Relaxed surfaces of NiTiTeO6 (P312)

Miller indices refer to the conventional cell with roughly a = 5.0 Å, c = 4.5 Å. A slab's termination, or an adsorbate's site, needn't be the most stable one. Unless it was free, the lattice is the bulk crystal's, which may come from another functional.

A (0001) slab (4 Ni, 24 O, 4 Te and 4 Ti atoms), relaxed in r2SCAN:
36
Lattice="5.0611 0 0 0 8.7661 0 0 0 23.512" pbc="T T F"
Ni 5.03 0.009 7.997
O 0.598 4.329 8.416
O 3.496 6.134 8.422
O 0.908 1.563 8.5
O 3.488 2.624 8.476
O 0.982 7.249 8.452
O 3.216 8.765 8.5
Ti 5.05 5.786 9.38
Te 5.03 2.932 9.517
Te 2.572 7.292 9.608
Ti 2.561 1.512 9.672
O 4.252 4.367 10.538
O 1.663 5.896 10.523
O 4.233 1.529 10.636
O 1.598 2.899 10.569
O 4.206 7.26 10.598
O 1.776 8.737 10.604
Ni 2.524 4.385 11.716
Ni 0.006 0.002 11.796
O 3.386 2.877 12.914
O 0.754 4.354 12.908
O 3.358 5.912 12.876
O 0.933 7.282 12.943
O 0.867 1.513 12.989
O 3.339 8.75 12.974
Ti 5.03 5.895 13.84
Te 5.02 2.909 13.904
Te 2.562 7.315 13.995
Ti 2.542 1.403 14.132
O 4.375 4.382 15.012
O 1.622 5.946 15.012
O 4.103 7.007 15.036
O 4.096 1.751 15.09
O 1.549 2.866 15.06
O 1.933 8.712 15.096
Ni 2.562 4.393 15.515

A (0001) slab with OH added as an adsorbate (1 H, 4 Ni, 25 O, 4 Te and 4 Ti atoms, net moment 1 μB), relaxed in r2SCAN with the first 19 atoms held:
38
Lattice="5.0611 0 0 0 8.7661 0 0 0 23.512" pbc="T T F"
Ni 5.03 0.009 6.747
O 3.488 2.624 7.226
O 0.598 4.329 7.166
O 3.496 6.134 7.172
O 0.982 7.249 7.202
O 3.216 8.765 7.25
O 0.908 1.563 7.25
Ti 5.05 5.786 8.13
Te 5.03 2.932 8.267
Ti 2.561 1.512 8.422
Te 2.572 7.292 8.358
O 1.598 2.899 9.319
O 4.252 4.367 9.288
O 1.663 5.896 9.273
O 4.206 7.26 9.348
O 4.233 1.529 9.386
O 1.776 8.737 9.354
Ni 0.006 0.002 10.546
Ni 2.524 4.385 10.466
O 3.371 2.865 11.647
O 0.733 4.349 11.644
O 3.385 5.922 11.609
O 0.951 7.277 11.694
O 3.342 8.755 11.722
O 0.85 1.509 11.751
Te 4.995 2.918 12.642
Ti 5.047 5.899 12.606
Te 2.582 7.301 12.739
Ti 2.526 1.394 12.876
O 4.326 4.396 13.735
O 1.664 5.892 13.727
O 4.071 1.776 13.845
O 1.54 2.89 13.782
O 4.131 7.031 13.774
O 1.938 8.697 13.839
Ni 2.563 4.351 14.439
O 2.5 4.524 16.187
H 2.937 3.81 16.674

A (0001) slab with OH added as an adsorbate (1 H, 4 Ni, 25 O, 4 Te and 4 Ti atoms, net moment 1 μB), relaxed in r2SCAN with the first 19 atoms held:
38
Lattice="5.0611 0 0 0 8.7661 0 0 0 23.512" pbc="T T F"
Ni 5.03 0.009 6.747
O 3.488 2.624 7.226
O 0.598 4.329 7.166
O 3.496 6.134 7.172
O 0.982 7.249 7.202
O 3.216 8.765 7.25
O 0.908 1.563 7.25
Ti 5.05 5.786 8.13
Te 5.03 2.932 8.267
Ti 2.561 1.512 8.422
Te 2.572 7.292 8.358
O 1.598 2.899 9.319
O 4.252 4.367 9.288
O 1.663 5.896 9.273
O 4.206 7.26 9.348
O 4.233 1.529 9.386
O 1.776 8.737 9.354
Ni 0.006 0.002 10.546
Ni 2.524 4.385 10.466
O 3.373 2.861 11.641
O 3.383 5.926 11.607
O 0.851 1.514 11.746
O 0.73 4.353 11.65
O 0.942 7.274 11.697
O 3.343 8.755 11.717
Te 4.993 2.919 12.643
Ti 5.039 5.895 12.613
Te 2.579 7.308 12.732
Ti 2.527 1.404 12.875
O 4.283 4.387 13.731
O 1.652 5.911 13.733
O 4.08 1.764 13.841
O 1.544 2.882 13.784
O 4.116 7.024 13.783
O 1.935 8.703 13.831
Ni 2.532 4.396 14.475
O 1.556 4.387 15.942
H 1.021 3.579 15.976

A (0001) slab with OH added as an adsorbate (1 H, 4 Ni, 25 O, 4 Te and 4 Ti atoms, net moment 1 μB), relaxed in r2SCAN with the first 19 atoms held:
38
Lattice="5.0611 0 0 0 8.7661 0 0 0 23.512" pbc="T T F"
Ni 5.03 0.009 6.747
O 3.488 2.624 7.226
O 0.598 4.329 7.166
O 3.496 6.134 7.172
O 0.982 7.249 7.202
O 3.216 8.765 7.25
O 0.908 1.563 7.25
Ti 5.05 5.786 8.13
Te 5.03 2.932 8.267
Ti 2.561 1.512 8.422
Te 2.572 7.292 8.358
O 1.598 2.899 9.319
O 4.252 4.367 9.288
O 1.663 5.896 9.273
O 4.206 7.26 9.348
O 4.233 1.529 9.386
O 1.776 8.737 9.354
Ni 0.006 0.002 10.546
Ni 2.524 4.385 10.466
O 3.463 5.74 11.534
O 3.418 2.801 11.646
O 0.885 1.363 11.741
O 0.827 4.312 11.744
O 3.605 0.018 11.799
Te 0.002 2.846 12.6
Ti 4.758 5.839 12.596
O 1.199 7.038 12.604
Ti 2.593 1.052 12.701
O 4.377 4.325 13.763
O 3.88 1.993 13.949
O 1.438 2.569 13.862
O 4.01 6.85 14.096
O 2.122 0.057 14.235
Ni 2.838 3.59 14.211
Te 2.176 6.949 14.233
O 1.828 5.099 14.458
O 1.543 7.073 16.03
H 1.41 8.02 16.186

A (0001) slab (4 Ni, 24 O, 4 Te and 4 Ti atoms), relaxed in HSE06+D4 with the first 19 atoms held:
36
Lattice="5.0611 0 0 0 8.7661 0 0 0 23.512" pbc="T T F"
Ni 5.03 0.009 6.747
O 3.488 2.624 7.226
O 0.598 4.329 7.166
O 3.496 6.134 7.172
O 0.982 7.249 7.202
O 3.216 8.765 7.25
O 0.908 1.563 7.25
Ti 5.05 5.786 8.13
Te 5.03 2.932 8.267
Ti 2.561 1.512 8.422
Te 2.572 7.292 8.358
O 1.598 2.899 9.319
O 4.252 4.367 9.288
O 1.663 5.896 9.273
O 4.206 7.26 9.348
O 4.233 1.529 9.386
O 1.776 8.737 9.354
Ni 0.006 0.002 10.546
Ni 2.524 4.385 10.466
O 3.366 5.926 11.625
O 0.867 1.525 11.737
O 3.394 2.871 11.661
O 0.738 4.352 11.66
O 0.939 7.268 11.693
O 3.327 8.746 11.717
Te 5.017 2.911 12.639
Ti 5.033 5.895 12.589
Te 2.562 7.313 12.722
Ti 2.538 1.4 12.861
O 4.379 4.38 13.734
O 1.625 5.953 13.73
O 4.082 1.762 13.81
O 1.539 2.855 13.781
O 4.098 7.002 13.757
O 1.943 8.71 13.812
Ni 2.557 4.387 14.232

A (0001) slab with OH added as an adsorbate (1 H, 4 Ni, 25 O, 4 Te and 4 Ti atoms, net moment 1 μB), relaxed in HSE06+D4 with the first 19 atoms held:
38
Lattice="5.0611 0 0 0 8.7661 0 0 0 23.512" pbc="T T F"
Ni 5.03 0.009 6.747
O 3.488 2.624 7.226
O 0.598 4.329 7.166
O 3.496 6.134 7.172
O 0.982 7.249 7.202
O 3.216 8.765 7.25
O 0.908 1.563 7.25
Ti 5.05 5.786 8.13
Te 5.03 2.932 8.267
Ti 2.561 1.512 8.422
Te 2.572 7.292 8.358
O 1.598 2.899 9.319
O 4.252 4.367 9.288
O 1.663 5.896 9.273
O 4.206 7.26 9.348
O 4.233 1.529 9.386
O 1.776 8.737 9.354
Ni 0.006 0.002 10.546
Ni 2.524 4.385 10.466
O 3.381 2.857 11.643
O 0.714 4.348 11.647
O 3.388 5.938 11.607
O 0.956 7.263 11.696
O 3.329 8.751 11.717
O 0.854 1.525 11.751
Te 4.994 2.92 12.631
Ti 5.044 5.9 12.596
Te 2.58 7.301 12.72
Ti 2.528 1.394 12.853
O 4.32 4.392 13.705
O 1.666 5.896 13.696
O 4.124 7.022 13.746
O 4.063 1.783 13.816
O 1.538 2.894 13.752
O 1.947 8.7 13.806
Ni 2.555 4.358 14.404
O 2.505 4.508 16.14
H 2.935 3.789 16.62
